Crystal record: CuScGaC2 (P-4m2)

This crystal was derived from MgScInC2 (P-4m2; itself a randomly generated crystal) by replacing In by Ga, then replacing Mg by Cu.

We optimised the atoms and lattice with plane-wave PBEsol in VASP, keeping the symmetry. For comparison we relaxed it with the machine-learned potential SevenNet-0 and LDA (GPAW).

Computing times, on virtual CPUs of a shared server
Method | k-points | One run
PBEsol (VASP) | 9×9×7 | not given
LDA (GPAW) | 9×9×7 | 56 s on 2 CPUs
SevenNet-0 | n/a | under 1 s on 1 CPU
One run is the wall time to compute the 5-atom cell from scratch, at fixed geometry with those k-points, plus any analysis of its bands, orbitals and charges, which differs between methods.

A machine-learned potential finds that this structure, once disturbed, distorts and gains at least 172 meV per atom. The density of states is a broadened average over interpolated bands, and can be 20% or more from the value at the Fermi level itself. The formation energy's elemental references include diamond-cubic C.

{"space_group": "P-4m2 (No. 115)", "abc_angstrom": [3.724, 3.724, 4.705], "angles": [90, 90, 90], "sites": [["C", "2g", 0.5, 0, 0.2558], ["Cu", "1d", 0, 0, 0.5], ["Sc", "1c", 0.5, 0.5, 0.5], ["Ga", "1a", 0, 0, 0]]}

Property | PBEsol | SevenNet-0 | LDA
Formation energy (eV/atom) | 0.601 | 0.401 | 0.605
Volume per atom (Å³) | 13.05 | 13.37 | 12.73
Bulk modulus (GPa) | n/a | 147 | n/a
Density of states at E_F (states/eV per atom) | 0.82 | n/a | 0.81
Highest phonon at Γ (cm⁻¹) | 526 | 516 | n/a

It has no band gap in PBEsol, and the states at the Fermi level are mainly C p and Sc d.

At 0 K, PBEsol finds it unstable, with imaginary vibration at the zone centre (down to 33i cm⁻¹). In PBEsol it is unstable against its elements.